Relaxed surfaces of Dy2TeSe2 (Pnma)

Miller indices refer to the conventional cell with roughly a = 11.4 Å, b = 4.1 Å, c = 11.4 Å. A slab's termination, or an adsorbate's site, needn't be the most stable one. Unless it was free, the lattice is the bulk crystal's, which may come from another functional.

A (100) slab (8 Dy, 8 Se and 4 Te atoms), relaxed in r2SCAN+rVV10 with the first 6 atoms held:
20
Lattice="4.1109 0 0 0 11.2878 0 0 0 26.0689" pbc="T T F"
Se 3.083 6.287 11.534
Dy 3.083 11.185 12.529
Se 1.028 9.117 12.781
Se 3.083 3.473 13.288
Dy 1.028 5.541 13.539
Se 1.028 0.643 14.535
Se 3.083 2.108 7.495
Dy 1.028 0.48 8.201
Se 1.028 5.295 8.712
Te 3.083 9.543 8.953
Dy 3.083 3.861 9.861
Dy 1.028 7.686 10.241
Te 1.028 1.572 10.887
Te 3.083 7.216 15.182
Dy 3.083 2.042 15.828
Dy 1.028 9.505 16.208
Te 1.028 3.899 17.116
Se 3.083 10.939 17.357
Dy 3.083 6.123 17.868
Se 1.028 7.752 18.573

A (101) slab (16 Dy, 16 Se and 8 Te atoms), relaxed in r2SCAN+rVV10:
40
Lattice="4.1109 0 0 0 15.9266 0 0 0 30.7072" pbc="T T F"
Se 1.028 3.127 7.819
Te 3.083 6.833 7.908
Te 1.028 15.158 8.498
Dy 3.083 1.621 9.141
Dy 1.028 5.308 9.61
Dy 3.083 9.19 9.598
Se 1.028 11.36 9.732
Dy 3.083 13.556 10.032
Se 1.028 2.586 11.019
Se 1.028 8.148 11.13
Se 3.083 5.335 11.747
Se 3.083 15.677 11.923
Se 3.083 12.445 12.693
Dy 1.028 10.48 12.846
Dy 3.083 2.709 12.925
Dy 1.028 6.311 13.632
Dy 1.028 14.437 13.621
Te 3.083 8.651 14.085
Te 1.028 1.396 14.771
Se 3.083 4.669 15.013
Se 1.028 11.257 15.694
Te 3.083 14.531 15.936
Te 1.028 7.276 16.622
Dy 3.083 1.489 17.086
Dy 3.083 9.616 17.076
Dy 1.028 13.218 17.783
Dy 3.083 5.446 17.861
Se 1.028 3.481 18.014
Se 1.028 0.25 18.785
Se 1.028 10.592 18.961
Se 3.083 7.778 19.577
Se 3.083 13.341 19.688
Dy 1.028 2.371 20.675
Se 3.083 4.567 20.975
Dy 1.028 6.737 21.109
Dy 3.083 10.619 21.098
Dy 1.028 14.305 21.567
Te 3.083 0.769 22.209
Te 1.028 9.093 22.799
Se 3.083 12.8 22.889

A (013) slab (32 Dy, 32 Se and 16 Te atoms), relaxed in r2SCAN+rVV10:
80
Lattice="11.2357 0 0 0 16.7185 0 0 0 24.9022" pbc="T T F"
Se 2.232 0.495 6.972
Se 3.386 8.854 6.972
Te 0.366 4.252 7.728
Te 5.252 12.611 7.728
Dy 11.041 1.212 7.825
Dy 5.813 9.572 7.825
Dy 2.183 6.684 7.931
Dy 3.435 15.043 7.931
Se 6.954 7.011 7.996
Se 9.9 15.371 7.996
Se 4.133 4.573 8.447
Se 1.485 12.933 8.447
Te 10.735 7.943 8.485
Te 6.119 16.302 8.485
Se 8.584 2.534 8.714
Se 8.269 10.893 8.714
Dy 5.81 2.524 9.053
Dy 8.994 5.441 9.135
Dy 11.043 10.884 9.053
Dy 7.859 13.801 9.135
Dy 5.427 6.536 10.262
Dy 0.191 14.895 10.262
Dy 2.21 3.841 10.467
Dy 3.408 12.2 10.467
Te 0.522 1.239 10.686
Se 2.55 6.712 10.657
Te 5.095 9.598 10.686
Se 3.068 15.071 10.657
Se 6.929 4.237 10.974
Se 9.924 12.597 10.974
Se 4.271 1.835 11.284
Se 1.346 10.194 11.284
Te 10.716 4.746 11.536
Se 8.199 7.64 11.483
Te 6.138 13.105 11.536
Se 8.654 16 11.483
Dy 8.946 2.21 11.631
Dy 11.087 7.755 11.554
Dy 7.907 10.57 11.631
Dy 5.767 16.114 11.554
Dy 2.289 0.822 13.271
Dy 5.469 3.637 13.348
Dy 3.329 9.181 13.271
Dy 0.149 11.996 13.348
Se 2.582 3.751 13.419
Te 5.098 6.646 13.366
Se 3.036 12.111 13.419
Te 0.52 15.005 13.366
Se 6.964 1.197 13.618
Se 9.889 9.557 13.618
Se 1.312 7.154 13.928
Se 4.306 15.514 13.928
Te 10.713 1.794 14.216
Se 8.168 4.68 14.245
Te 6.14 10.153 14.216
Se 8.686 13.039 14.245
Dy 7.828 7.551 14.435
Dy 9.025 15.91 14.435
Dy 11.045 4.856 14.64
Dy 5.809 13.215 14.64
Dy 5.425 0.508 15.849
Dy 3.376 5.95 15.767
Dy 0.193 8.867 15.849
Dy 2.241 14.31 15.767
Se 2.651 0.499 16.188
Se 2.966 8.858 16.188
Te 5.117 3.449 16.417
Te 0.501 11.808 16.417
Se 9.751 6.818 16.456
Se 7.103 15.178 16.456
Se 1.336 4.38 16.906
Se 4.282 12.739 16.906
Dy 7.801 4.708 16.971
Dy 9.053 13.067 16.971
Dy 0.195 1.82 17.077
Dy 5.423 10.179 17.077
Te 5.984 7.14 17.174
Te 10.87 15.499 17.174
Se 9.004 2.538 17.93
Se 7.85 10.897 17.93

A (301) slab (24 Dy, 24 Se and 12 Te atoms), relaxed in r2SCAN+rVV10 with the first 22 atoms held:
60
Lattice="4.1109 0 0 0 35.6786 0 0 0 26.1005" pbc="T T F"
Te 3.083 34.16 11.225
Te 1.028 1.519 11.321
Se 1.028 12.681 11.606
Se 3.083 26.221 11.718
Se 1.028 29.3 12.011
Te 1.028 16.65 12.22
Dy 1.028 32.196 12.279
Dy 3.083 14.446 12.548
Dy 1.028 24.338 12.608
Dy 1.028 6.302 12.673
Se 1.028 20.705 13.015
Se 3.083 4.261 13.086
Dy 3.083 18.663 13.427
Dy 3.083 0.628 13.492
Dy 1.028 10.519 13.552
Dy 3.083 28.448 13.821
Te 3.083 8.315 13.881
Se 3.083 31.344 14.09
Se 1.028 34.423 14.382
Se 3.083 12.285 14.495
Te 3.083 23.446 14.779
Te 1.028 26.484 14.876
Te 3.083 9.302 7.682
Se 3.083 0.907 8.052
Se 1.028 4.554 8.217
Se 1.028 23.426 8.175
Te 1.028 27.468 8.414
Dy 1.028 7.301 8.877
Dy 3.083 25.133 9.079
Dy 1.028 35.113 9.152
Dy 1.028 16.708 9.325
Se 3.083 14.845 9.385
Te 3.083 19.051 9.41
Se 1.028 31.451 9.457
Dy 3.083 3.33 9.679
Dy 3.083 29.364 9.855
Dy 3.083 11.083 10.031
Dy 1.028 21.374 10.107
Se 3.083 6.382 10.6
Se 1.028 9.409 10.977
Se 3.083 22.965 11.067
Se 1.028 2 15.034
Se 3.083 15.556 15.124
Se 1.028 18.583 15.5
Dy 3.083 3.591 15.994
Dy 1.028 13.882 16.069
Dy 1.028 31.28 16.246
Dy 1.028 21.635 16.422
Se 3.083 29.192 16.643
Te 1.028 5.914 16.691
Se 1.028 10.12 16.715
Dy 3.083 8.257 16.775
Dy 3.083 25.53 16.949
Dy 1.028 35.511 17.022
Dy 3.083 17.664 17.223
Te 3.083 33.175 17.687
Se 3.083 1.54 17.926
Se 3.083 20.411 17.883
Se 1.028 24.058 18.048
Te 1.028 15.663 18.419
